Relaxed structures from a DFT study of a Si dangling bond (backed by two Si and one O) near the interface of HfO2/SiO2 on Si(001)

They can include metastable forms and reference structures, such as a clean host or a free molecule. Learned potentials proposed many of the starting structures, and made any amorphous part.

A reaction's end (ClH5Hf33O131Si122), relaxed in r2SCAN:
292
Lattice="10.8885 0 0 0 10.8885 0 1.0762 -0.3654 37.9438" pbc="T T T"
O 2.861 2.742 0.123
O 8.326 8.122 0.174
Si 9.469 9.28 0.238
Si 4.042 3.867 0.263
Si 1.601 1.744 0.402
Si 2.014 7.062 0.359
Si 4.114 9.399 0.39
Si 7.522 1.809 0.55
Si 7.208 6.981 0.475
Si 9.194 3.591 0.579
Si 0.254 8.165 1.518
Si 2.841 0.064 1.589
Si 5.687 2.798 1.629
Si 8.5 0.034 1.693
Si 3.045 5.478 1.699
Si 5.645 8.212 1.718
Si 0.114 2.782 1.833
Si 8.322 5.398 1.772
Si 4.285 1.393 2.95
Si 1.576 4.175 3.047
Si 9.798 6.81 2.971
Si 1.544 9.546 2.975
Si 7.048 9.589 3.022
Si 6.941 4.119 3.135
Si 4.358 6.82 3.106
Si 9.799 1.31 3.172
Si 8.419 8.184 4.343
Si 5.645 0.045 4.358
Si 8.365 2.723 4.417
Si 2.945 2.756 4.351
Si 0.23 5.509 4.413
Si 2.928 8.206 4.362
Si 0.275 -0.034 4.471
Si 5.663 5.485 4.511
Si 9.751 4.111 5.749
Si 4.302 9.561 5.738
Si 1.625 1.391 5.765
Si 6.997 1.38 5.757
Si 4.267 4.099 5.777
Si 1.583 6.863 5.757
Si 7.076 6.856 5.781
Si 9.751 9.516 5.77
Si 2.971 0.038 7.136
Si 8.378 0.015 7.089
Si 5.656 2.749 7.112
Si 0.233 2.751 7.107
Si 2.926 5.492 7.109
Si 8.413 5.47 7.138
Si 0.223 8.178 7.137
Si 5.68 8.212 7.113
Si 9.735 1.383 8.447
Si 4.337 1.399 8.5
Si 1.582 4.136 8.471
Si 7.018 4.104 8.47
Si 4.31 6.831 8.465
Si 9.763 6.829 8.515
Si 1.59 9.546 8.471
Si 7.045 9.567 8.483
Si 11.077 0.001 9.794
Si 8.365 2.728 9.825
Si 2.983 2.808 9.813
Si 5.666 5.469 9.831
Si 2.972 8.203 9.836
Si 5.713 0.047 9.851
Si 11.119 5.467 9.863
Si 8.387 8.199 9.858
Si 1.591 1.393 11.036
Si 9.7 4.107 11.168
Si 1.608 6.844 11.198
Si 6.999 6.838 11.197
Si 4.374 9.559 11.184
Si 9.729 9.567 11.237
Si 7.047 1.384 11.268
Si 4.346 4.131 11.252
Si 2.985 0.11 12.39
Si 11.09 2.671 12.383
Si 8.342 5.477 12.545
Si 11.131 8.208 12.549
Si 5.705 2.757 12.647
Si 2.994 5.539 12.585
Si 5.7 8.204 12.62
Si 8.354 -0.011 12.675
Si 1.558 4.046 13.662
Si 1.69 9.628 13.737
Si 4.302 1.341 13.919
Si 9.828 1.353 13.888
Si 9.73 6.854 13.871
Si 7.042 4.142 14.033
Si 4.272 6.944 14.044
Si 7.03 9.509 14.14
Si 2.639 2.544 15.049
Si 10.974 5.246 14.974
Si 0.581 0.211 15.15
Si 8.804 3.006 15.155
Si 3.296 8.801 15.221
Si 5.117 10.424 15.221
Si 5.876 5.8 15.308
Si 8.274 7.872 15.443
O 1.592 1.416 15.608
O 9.91 4.148 15.637
O 7.096 6.79 15.751
O 0.968 6.163 16.012
O 3.044 3.395 16.382
O 8.315 2.183 16.491
H 5.398 -0.017 16.62
H 1.559 5.735 16.637
O 11.199 10.282 16.551
O 5.138 5.474 16.729
O 2.521 8.738 16.692
O 8.947 8.125 16.932
Si 1.295 9.411 17.531
O 6.512 3.541 17.692
Si 7.92 2.779 17.939
Si 2.638 3.405 17.949
O 10.054 5.955 18.043
O 1.129 4.057 18.097
Si 5.377 4.637 18.081
Si 9.82 7.549 18.186
O 11.251 8.295 18.235
O 2.743 1.916 18.533
O 9.26 3.532 18.475
O 3.891 4.213 18.611
Si 10.539 4.542 18.673
O 1.926 10.326 18.704
O 7.491 1.622 18.975
Cl 4.897 8.331 18.982
H 6.577 10.112 19
O 6.086 5.409 19.303
Si 2.126 0.811 19.527
O 9.025 7.822 19.604
O 0.671 1.435 19.932
O 6.844 10.218 19.924
Si 7.682 0.738 20.289
O 10.734 4.735 20.252
O 9.249 0.405 20.431
O 2.997 0.595 20.862
Si 6.362 5.098 20.858
Si 10.518 1.135 21.099
O 7.807 4.477 21.202
Si 9.114 8.021 21.214
Hf 5.802 8.658 21.161
O 5.221 4.084 21.445
O 6.258 6.582 21.538
O 7.118 1.258 21.669
O 3.206 5.726 21.702
O 10.224 9.008 21.709
Hf 9.725 4.507 21.876
O 7.702 8.539 21.915
O 10.094 2.463 21.984
O 9.255 6.598 22.045
O 4.103 8.184 22.076
O 2.775 3.12 22.183
Si 3.836 4.32 22.213
O 1.49 7.684 22.164
O 11.153 0.314 22.335
Si 2.927 7.124 22.448
O 5.356 10.253 22.504
Hf 3.104 1.004 22.805
O 11.294 4.866 23.183
Hf 11.539 9.23 23.16
Hf 7.525 6.625 23.325
O 2.548 9.937 23.308
Hf 6.527 0.802 23.521
O 4.865 1.928 23.562
O 1.586 1.81 23.821
O 6.451 4.98 23.835
O 3.817 4.543 23.874
Hf 10.424 1.534 24.003
O 8.393 1.945 24.021
O 8.845 4.859 23.957
O 3.267 7.125 24.107
O 5.84 7.56 24.098
Hf 4.432 9.155 24.094
Hf 1.812 3.822 24.22
O 11.429 7.811 24.69
O 10.601 10.572 24.729
Hf 10.394 6.027 24.775
O 8.679 7.433 24.788
O 6.198 10.106 24.862
Hf 7.487 3.573 25.01
Hf 5.009 5.878 25.015
O 3.697 0.327 25.056
O 10.956 3.078 25.283
O 6.539 1.63 25.521
O 1.331 5.46 25.535
Hf 4.504 2.18 25.712
O 2.69 3.009 25.945
O 5.57 3.974 25.942
Hf 2.134 7.298 26.034
O 3.684 8.761 26.013
O 6.667 6.243 26.351
O 3.737 5.994 26.54
O 8.567 9.751 26.519
O 9.726 5.975 26.634
Hf 6.784 10.626 26.738
O 1.42 0.756 26.84
Hf 8.254 7.568 26.792
Hf 10.489 10.393 26.797
O 7.967 3.726 26.906
O 1.252 9.102 26.878
Hf 2.99 10.455 26.893
O 9.893 1.428 27.024
Hf 0.917 2.699 27.187
O 4.659 0.879 27.35
O 6.455 8.804 27.553
Hf 6.484 4.891 27.909
O 9.943 7.932 28.021
O 1.94 6.904 28.103
O 7.233 1.108 28.177
O 10.352 3.892 28.213
O 2.202 3.789 28.349
Hf 8.846 2.465 28.373
O 4.874 3.658 28.476
Hf 3.36 5.459 28.521
O 7.986 6.156 28.575
Hf 9.916 5.835 28.767
O 5.205 6.374 28.87
O 2.744 9.715 28.863
O 10.588 10.321 28.876
Hf 11.695 8.495 28.981
Hf 5.567 1.855 29.203
O 0.903 1.849 29.347
O 7.275 3.442 29.404
Hf 5.741 8.318 29.392
O 5.381 10.477 29.665
O 3.7 1.493 29.902
O 11.036 6.922 30.118
Hf 2.331 2.954 30.218
O 9.252 1.859 30.272
O 2.887 5.093 30.407
O 7.362 8.211 30.366
Hf 3.573 10.35 30.519
Hf 10.872 0.475 30.587
O 9.511 4.649 30.745
O 4.375 8.458 30.886
O 0.898 9.348 30.885
O 5.825 2.483 31.237
Hf 7.901 3.226 31.395
O 1.918 0.846 31.608
O 1.026 3.67 31.664
Si 7.689 8.394 31.937
Si 10.55 4.49 31.964
O 3.474 3.358 32.088
O 7.046 4.911 32.071
Hf 11.142 7.851 32.137
O 9.148 7.829 32.201
O 9.857 0.078 32.28
O 2.37 7.193 32.26
O 7.438 9.938 32.324
Si 4.809 2.577 32.514
Hf 2.489 5.166 32.474
O 7.784 1.692 32.631
O 11.21 5.799 32.628
O 6.476 7.574 32.745
O 3.178 9.82 32.697
Si 8.386 0.233 32.927
O 4.239 1.093 32.886
Si 2.722 0.459 32.994
O 4.701 5.928 32.952
Hf 4.032 7.938 32.953
O 9.73 3.58 33.067
Si 6.352 5.923 33.089
O 5.429 3.295 33.841
O 11.18 8.712 33.921
O 1.905 0.768 34.317
O 2.412 5.192 34.435
O 7.171 5.828 34.499
O 8.244 0.058 34.551
Si 9.96 3.432 34.727
O 3.393 7.615 34.813
O 11.487 2.875 35.061
O 9.241 7.464 35.231
O 3.469 2.535 35.321
O 8.764 2.508 35.26
O 9.621 4.909 35.277
Si 1.938 1.952 35.436
Si 5.097 2.789 35.37
Si 2.421 6.454 35.444
Si 10.737 8.138 35.354
O 6.178 1.559 35.529
Si 8.469 6.057 35.463
Si 7.792 1.235 35.561
O 11.803 6.982 35.735
O 5.43 3.811 36.599
O 10.793 9.234 36.583
O 1.852 1.27 36.904
O 2.858 5.893 36.907
O 7.851 6 36.965
O 8.147 0.777 37.06
H 5.838 9.604 37.122
H 10.76 3.65 37.197
O 4.109 7.896 37.859

A reaction's end (ClH3Hf33O130Si122), relaxed in r2SCAN:
289
Lattice="10.8885 0 0 0 10.8885 0 1.0762 -0.3654 37.9438" pbc="T T T"
O 2.859 2.724 0.129
O 8.322 8.107 0.183
Si 9.465 9.263 0.249
Si 4.038 3.85 0.274
Si 1.595 1.728 0.403
Si 2.007 7.042 0.36
Si 4.107 9.381 0.399
Si 7.204 6.966 0.481
Si 7.515 1.793 0.552
Si 9.187 3.572 0.588
Si 0.247 8.141 1.526
Si 2.83 0.045 1.595
Si 5.679 2.775 1.637
Si 8.489 0.015 1.699
Si 3.033 5.457 1.705
Si 5.636 8.19 1.727
Si 0.105 2.759 1.839
Si 8.312 5.378 1.779
Si 4.276 1.37 2.958
Si 9.789 6.787 2.979
Si 1.535 9.524 2.982
Si 7.039 9.567 3.03
Si 6.932 4.096 3.144
Si 1.566 4.151 3.054
Si 4.348 6.798 3.113
Si 9.788 1.288 3.179
Si 5.633 0.019 4.366
Si 2.933 2.73 4.359
Si 8.354 2.699 4.426
Si 0.218 5.481 4.422
Si 2.917 8.182 4.371
Si 8.408 8.158 4.351
Si 5.65 5.46 4.519
Si 0.261 10.829 4.478
Si 4.291 9.535 5.748
Si 1.612 1.364 5.773
Si 6.985 1.354 5.766
Si 4.255 4.072 5.786
Si 9.739 4.083 5.76
Si 1.572 6.834 5.764
Si 7.063 6.829 5.79
Si 9.739 9.488 5.78
Si 2.957 0.009 7.146
Si 8.364 -0.014 7.098
Si 0.219 2.719 7.118
Si 5.64 2.72 7.122
Si 8.399 5.441 7.148
Si 2.912 5.462 7.119
Si 0.209 8.145 7.145
Si 5.667 8.183 7.124
Si 9.721 1.349 8.459
Si 4.32 1.371 8.513
Si 1.567 4.104 8.481
Si 7.004 4.072 8.48
Si 4.296 6.801 8.475
Si 9.749 6.798 8.526
Si 1.577 9.511 8.478
Si 7.031 9.539 8.495
Si 11.061 -0.042 9.803
Si 8.349 2.694 9.835
Si 2.962 2.775 9.83
Si 5.651 5.437 9.839
Si 2.956 8.17 9.847
Si 5.696 0.016 9.863
Si 11.103 5.433 9.875
Si 8.373 8.168 9.87
Si 1.571 1.347 11.046
Si 9.686 4.068 11.179
Si 1.592 6.808 11.21
Si 6.983 6.807 11.205
Si 4.357 9.525 11.196
Si 7.032 1.35 11.281
Si 4.329 4.103 11.263
Si 9.717 9.529 11.258
Si 2.966 0.07 12.405
Si 11.059 2.611 12.393
Si 8.325 5.444 12.551
Si 2.98 5.513 12.601
Si 5.685 8.169 12.63
Si 11.12 8.165 12.573
Si 8.339 -0.047 12.69
Si 5.687 2.727 12.654
Si 1.552 3.979 13.643
Si 1.671 9.594 13.764
Si 4.287 1.31 13.924
Si 9.79 1.319 13.928
Si 9.706 6.812 13.896
Si 7.019 4.12 14.037
Si 4.252 6.929 14.063
Si 7.018 9.471 14.148
Si 10.938 5.146 14.923
Si 2.628 2.501 15.071
Si 0.555 0.173 15.174
Si 8.75 2.976 15.194
Si 3.301 8.808 15.248
Si 5.123 10.413 15.234
Si 5.848 5.769 15.318
Si 8.249 7.836 15.469
O 1.571 1.377 15.611
O 9.894 4.096 15.664
O 7.064 6.761 15.779
Cl 1.404 6.173 16.128
O 3.045 3.316 16.411
O 8.205 2.207 16.528
H 5.406 -0.031 16.629
O 11.192 10.257 16.585
O 5.103 5.415 16.723
O 2.564 8.79 16.746
O 8.933 8.091 16.947
Si 1.288 9.398 17.572
O 6.466 3.557 17.878
Si 7.853 2.731 18.02
Si 2.583 3.376 17.963
O 10.026 5.913 18.012
O 1.048 3.93 18.115
Si 5.303 4.654 18.125
Si 9.803 7.509 18.203
O 11.236 8.262 18.245
O 9.209 3.486 18.527
O 2.702 1.893 18.576
O 3.815 4.219 18.635
Si 10.497 4.496 18.669
O 1.914 10.286 18.766
O 7.43 1.519 18.976
O 5.941 5.574 19.297
Si 2.067 0.797 19.561
O 9.01 7.759 19.629
O 0.58 1.357 19.929
O 6.674 10.088 19.991
O 10.724 4.761 20.238
Si 7.537 0.564 20.263
O 9.14 0.295 20.429
Si 6.378 5.204 20.815
O 2.941 0.614 20.902
Si 10.389 1.072 21.07
O 7.822 4.551 21.095
Si 9.195 8.011 21.224
Hf 5.994 8.822 21.32
O 5.274 4.173 21.447
O 6.372 6.681 21.51
O 10.359 8.979 21.591
O 7.088 1.222 21.66
O 3.248 5.78 21.671
Hf 9.711 4.489 21.842
O 10.017 2.444 21.926
O 4.14 8.255 21.891
O 9.319 6.603 22.083
O 7.853 8.588 22.055
O 2.84 3.167 22.188
Si 3.881 4.388 22.204
O 1.542 7.718 22.157
O 11.035 0.305 22.347
Si 3.006 7.207 22.376
O 5.389 10.299 22.584
Hf 3.143 1.059 22.814
Hf 0.684 9.256 23.13
O 11.287 4.841 23.157
Hf 7.577 6.658 23.334
O 2.576 9.976 23.3
Hf 6.574 0.87 23.547
O 4.902 1.985 23.596
O 1.579 1.835 23.75
O 6.464 5.031 23.824
O 3.833 4.626 23.861
Hf 10.425 1.56 23.972
O 8.399 2.002 24.021
O 8.853 4.886 23.957
O 5.875 7.638 24.041
O 3.339 7.229 24.052
Hf 4.432 9.213 24.129
Hf 1.838 3.85 24.184
Hf 10.423 6.053 24.741
O 11.455 7.848 24.666
O 10.625 10.617 24.74
O 8.721 7.471 24.793
O 6.213 10.166 24.899
Hf 7.496 3.628 25.018
Hf 5.036 5.947 24.989
O 3.71 0.361 25.061
O 10.989 3.098 25.268
O 1.373 5.501 25.478
O 6.574 1.689 25.56
Hf 4.538 2.221 25.735
O 2.711 3.03 25.907
O 5.582 4.033 25.934
Hf 2.151 7.337 26.013
O 3.711 8.793 26.033
O 6.693 6.29 26.33
O 3.754 6.043 26.512
O 8.594 9.784 26.529
O 9.779 6.01 26.615
Hf 6.81 -0.23 26.764
Hf 8.29 7.602 26.789
Hf 10.513 10.435 26.793
O 1.447 0.792 26.85
O 7.989 3.773 26.911
O 1.273 9.136 26.872
Hf 3.012 10.491 26.908
O 9.915 1.468 27.034
Hf 0.93 2.731 27.162
O 4.684 0.901 27.359
O 6.486 8.829 27.561
Hf 6.501 4.929 27.896
O 9.965 7.959 28.025
O 1.939 6.921 28.075
O 7.26 1.144 28.199
O 10.381 3.927 28.208
O 2.231 3.806 28.323
Hf 8.868 2.508 28.381
O 4.897 3.675 28.451
Hf 3.369 5.487 28.494
O 8.013 6.186 28.554
Hf 9.945 5.868 28.755
O 5.215 6.399 28.852
O 2.763 9.736 28.868
O 10.612 10.348 28.876
Hf 0.826 8.525 28.979
Hf 5.59 1.89 29.208
O 0.917 1.88 29.349
O 7.29 3.482 29.407
Hf 5.756 8.339 29.391
O 5.401 10.496 29.664
O 3.719 1.519 29.899
O 11.062 6.948 30.115
Hf 2.349 2.982 30.202
O 9.271 1.894 30.275
O 2.9 5.123 30.382
O 7.371 8.211 30.37
Hf 3.597 10.374 30.523
Hf 10.891 0.502 30.586
O 9.527 4.677 30.743
O 4.394 8.481 30.89
O 0.913 9.373 30.887
O 5.842 2.511 31.24
Hf 7.919 3.254 31.396
O 1.934 0.868 31.605
O 1.046 3.7 31.653
Si 7.701 8.412 31.938
Si 10.567 4.514 31.96
O 3.493 3.389 32.072
O 7.062 4.937 32.074
Hf 11.155 7.877 32.138
O 9.162 7.852 32.201
O 9.871 0.1 32.275
O 2.384 7.221 32.258
O 7.451 9.961 32.308
Si 4.821 2.605 32.513
Hf 2.505 5.194 32.459
O 7.799 1.715 32.628
O 11.225 5.824 32.624
O 3.198 9.845 32.699
O 6.491 7.599 32.758
Si 8.398 0.254 32.918
O 4.248 1.122 32.883
O 4.714 5.952 32.943
Si 2.734 0.482 32.993
Hf 4.045 7.961 32.958
O 9.75 3.599 33.063
Si 6.364 5.946 33.091
O 5.432 3.319 33.846
O 11.186 8.725 33.929
O 1.911 0.782 34.313
O 2.426 5.202 34.42
O 8.252 0.069 34.541
O 7.174 5.84 34.504
Si 9.97 3.442 34.724
O 3.403 7.622 34.816
O 11.496 2.887 35.065
O 9.246 7.469 35.237
O 3.475 2.542 35.326
O 8.775 2.514 35.254
O 9.627 4.917 35.278
Si 1.944 1.96 35.438
Si 5.103 2.798 35.372
Si 2.43 6.456 35.438
Si 10.743 8.14 35.358
O 6.187 1.57 35.519
Si 8.473 6.062 35.467
Si 7.8 1.243 35.554
O 11.811 6.982 35.728
O 5.432 3.806 36.614
O 10.797 9.225 36.597
O 1.853 1.269 36.902
O 2.859 5.883 36.9
O 7.853 5.993 36.967
O 8.149 0.778 37.052
H 5.833 9.587 37.133
H 10.75 3.631 37.203
O 4.102 7.878 37.868

A reaction's end (ClH5Hf33O131Si122), relaxed in HSE06:
292
Lattice="10.8885 0 0 0 10.8885 0 1.0762 -0.3654 37.9438" pbc="T T T"
O 2.828 2.702 0.153
O 8.29 8.094 0.208
Si 4.005 3.825 0.291
Si 9.436 9.243 0.263
Si 1.569 1.705 0.414
Si 1.975 7.028 0.37
Si 4.071 9.368 0.42
Si 7.173 6.953 0.491
Si 7.479 1.773 0.573
Si 9.142 3.547 0.616
Si 0.209 8.117 1.536
Si 2.792 0.027 1.612
Si 8.449 -0.011 1.706
Si 5.638 2.749 1.652
Si 2.992 5.435 1.709
Si 5.598 8.167 1.735
Si 0.068 2.73 1.845
Si 8.268 5.359 1.792
Si 4.233 1.35 2.969
Si 9.747 6.766 2.982
Si 1.49 9.503 2.987
Si 6.998 9.543 3.034
Si 1.524 4.129 3.054
Si 6.884 4.077 3.147
Si 4.305 6.774 3.115
Si 9.746 1.263 3.181
Si 5.588 -0.006 4.363
Si 2.885 2.709 4.36
Si 8.304 2.673 4.415
Si 0.17 5.455 4.416
Si 8.363 8.133 4.351
Si 2.87 8.157 4.365
Si 5.599 5.434 4.521
Si 0.213 10.802 4.48
Si 9.682 4.06 5.743
Si 4.241 9.511 5.737
Si 1.56 1.342 5.766
Si 6.936 1.329 5.756
Si 4.204 4.049 5.786
Si 1.522 6.81 5.752
Si 7.014 6.804 5.783
Si 9.69 9.462 5.778
Si 2.905 -0.017 7.129
Si 8.309 -0.041 7.087
Si 5.591 2.691 7.112
Si 11.042 2.695 7.095
Si 2.853 5.438 7.107
Si 8.345 5.412 7.135
Si 11.048 8.114 7.135
Si 5.612 8.157 7.106
Si 9.662 1.326 8.439
Si 4.263 1.343 8.493
Si 6.952 4.043 8.467
Si 1.488 4.084 8.452
Si 4.238 6.78 8.453
Si 9.694 6.767 8.51
Si 1.528 9.484 8.459
Si 6.974 9.507 8.475
Si 11.002 -0.071 9.768
Si 5.636 -0.02 9.838
Si 2.875 2.745 9.777
Si 8.297 2.666 9.823
Si 5.585 5.41 9.806
Si 2.905 8.148 9.83
Si 8.312 8.132 9.843
Si 11.04 5.406 9.866
Si 1.508 1.314 11.01
Si 6.963 1.317 11.249
Si 9.627 4.038 11.175
Si 4.213 4.089 11.19
Si 1.527 6.8 11.186
Si 6.924 6.764 11.173
Si 4.309 9.495 11.188
Si 9.656 9.504 11.212
Si 2.896 0.042 12.377
Si 11.018 2.575 12.373
Si 5.535 2.686 12.542
Si 8.243 5.399 12.533
Si 11.05 8.156 12.538
Si 8.28 -0.09 12.648
Si 2.911 5.502 12.57
Si 5.647 8.131 12.609
Si 1.504 3.962 13.618
Si 1.616 9.569 13.74
Si 9.678 6.764 13.837
Si 4.237 1.26 13.889
Si 9.726 1.273 13.883
Si 6.815 4.052 13.917
Si 4.198 6.907 14.039
Si 7.003 9.412 14.125
Si 10.815 5.052 14.915
Si 8.507 2.899 15.041
Si 2.622 2.487 15.053
Si 0.514 0.156 15.151
O 9.35 4.295 15.195
Si 3.273 8.796 15.201
Si 5.108 10.372 15.177
Si 5.8 5.732 15.271
Si 8.251 7.751 15.435
O 1.478 1.423 15.567
O 7.032 6.706 15.701
Cl 1.371 6.339 15.892
H 11.002 2.956 16.256
O 11.252 3.879 16.405
O 8.362 2.186 16.516
O 2.923 3.308 16.468
H 1.338 3.883 16.504
H 5.377 -0.053 16.569
O 11.215 10.281 16.594
O 5.145 5.334 16.714
O 2.589 8.826 16.72
O 8.947 7.928 16.927
Si 1.308 9.392 17.557
O 6.886 3.78 17.84
Si 8.125 2.762 18.014
O 10.224 5.854 18.04
Si 2.833 3.278 18.108
Si 5.557 4.646 18.104
Si 9.869 7.433 18.184
O 11.255 8.254 18.202
O 9.556 3.371 18.522
O 2.827 1.748 18.569
O 4.209 3.92 18.638
O 1.46 4.033 18.561
Si 10.756 4.49 18.764
O 1.931 10.218 18.799
O 7.54 1.623 18.984
O 6.004 5.628 19.305
Si 2.134 0.718 19.59
O 9.081 7.695 19.615
O 0.671 1.34 19.944
O 6.724 10.157 19.96
Si 7.603 0.619 20.246
O 10.756 4.822 20.328
O 9.2 0.325 20.407
Si 6.411 5.239 20.829
O 2.998 0.567 20.932
Si 10.45 1.081 21.065
O 7.845 4.573 21.104
Si 9.243 7.993 21.206
Hf 6.043 8.864 21.277
O 5.307 4.213 21.456
O 6.397 6.711 21.524
O 10.397 8.965 21.588
O 7.149 1.245 21.654
O 3.285 5.801 21.681
O 10.072 2.448 21.92
Hf 9.716 4.493 21.886
O 4.206 8.275 21.905
O 7.892 8.596 22.002
O 9.343 6.612 22.106
O 1.606 7.752 22.145
O 2.889 3.182 22.194
Si 3.916 4.41 22.218
O 11.064 0.304 22.348
Si 3.062 7.233 22.378
O 5.471 10.298 22.58
Hf 3.169 1.075 22.836
Hf 0.726 9.264 23.122
O 11.299 4.848 23.191
Hf 7.6 6.689 23.343
O 2.62 9.988 23.311
Hf 6.619 0.895 23.538
O 4.936 1.986 23.591
O 1.599 1.865 23.737
O 6.497 5.059 23.84
O 3.863 4.645 23.87
Hf 10.46 1.576 23.967
O 8.433 2.04 24.019
O 8.874 4.912 23.974
O 3.383 7.249 24.052
O 5.913 7.653 24.079
Hf 4.482 9.227 24.122
Hf 1.865 3.874 24.201
O 11.492 7.864 24.659
O 10.651 10.643 24.742
Hf 10.448 6.078 24.751
O 8.75 7.487 24.804
O 6.241 10.203 24.903
Hf 7.521 3.654 25.037
Hf 5.068 5.96 25.006
O 3.729 0.392 25.061
O 11.024 3.099 25.279
O 6.606 1.717 25.549
O 1.397 5.525 25.485
Hf 4.568 2.232 25.729
O 2.739 3.04 25.908
O 5.607 4.05 25.943
Hf 2.184 7.359 26.016
O 3.733 8.823 26.023
O 6.72 6.299 26.349
O 3.779 6.07 26.521
O 8.623 9.799 26.538
O 9.801 6.029 26.624
Hf 6.841 -0.211 26.769
Hf 8.316 7.616 26.802
Hf 10.543 10.458 26.795
O 1.471 0.804 26.857
O 8.003 3.789 26.933
O 1.299 9.151 26.877
Hf 3.036 10.508 26.911
O 9.942 1.485 27.054
Hf 0.95 2.74 27.173
O 4.714 0.92 27.352
O 6.516 8.854 27.572
Hf 6.527 4.949 27.917
O 9.991 7.964 28.035
O 1.968 6.94 28.075
O 7.276 1.166 28.2
O 10.401 3.941 28.216
O 2.254 3.816 28.328
Hf 8.888 2.525 28.394
O 4.924 3.701 28.469
Hf 3.39 5.498 28.499
O 8.039 6.203 28.566
Hf 9.97 5.883 28.759
O 5.229 6.422 28.86
O 2.789 9.753 28.873
O 10.64 10.356 28.874
Hf 0.849 8.537 28.981
Hf 5.609 1.906 29.216
O 0.932 1.893 29.361
O 7.308 3.487 29.424
Hf 5.772 8.364 29.398
O 5.415 10.516 29.663
O 3.738 1.536 29.901
O 11.085 6.958 30.116
Hf 2.364 2.997 30.207
O 9.282 1.896 30.28
O 2.907 5.13 30.381
O 7.381 8.235 30.379
Hf 3.617 10.396 30.53
Hf 10.903 0.508 30.588
O 9.548 4.67 30.767
O 4.418 8.51 30.903
O 0.917 9.38 30.888
O 5.861 2.511 31.255
Hf 7.938 3.26 31.411
O 1.95 0.869 31.605
O 1.07 3.709 31.668
Si 7.72 8.422 31.944
Si 10.59 4.515 31.98
O 3.516 3.407 32.064
O 7.072 4.937 32.09
Hf 11.168 7.884 32.142
O 9.179 7.859 32.192
O 9.886 0.107 32.276
O 2.404 7.235 32.263
O 7.473 9.965 32.324
Si 4.83 2.613 32.518
Hf 2.525 5.209 32.46
O 7.826 1.719 32.636
O 11.249 5.833 32.622
O 3.212 9.858 32.705
O 6.515 7.604 32.761
Si 8.419 0.259 32.927
O 4.248 1.134 32.881
O 4.733 5.972 32.946
Si 2.74 0.49 32.996
Hf 4.06 7.975 32.968
O 9.782 3.606 33.089
Si 6.38 5.956 33.097
O 5.423 3.317 33.861
O 11.176 8.722 33.939
O 1.908 0.79 34.307
O 2.443 5.218 34.417
O 8.268 0.073 34.548
O 7.181 5.847 34.511
Si 9.983 3.44 34.748
O 3.419 7.63 34.822
O 11.505 2.887 35.096
O 3.477 2.519 35.34
O 8.79 2.505 35.263
O 9.621 4.908 35.303
O 9.253 7.455 35.251
Si 5.101 2.783 35.382
Si 2.443 6.466 35.438
Si 10.744 8.135 35.367
O 6.196 1.566 35.511
Si 1.945 1.947 35.452
Si 8.473 6.057 35.482
Si 7.808 1.243 35.559
O 11.826 6.992 35.725
O 5.417 3.774 36.636
O 10.781 9.205 36.617
O 1.849 1.24 36.904
O 2.853 5.886 36.9
O 7.837 5.99 36.972
O 8.133 0.781 37.06
H 10.692 3.596 37.225
H 5.794 9.574 37.152
O 4.059 7.875 37.898
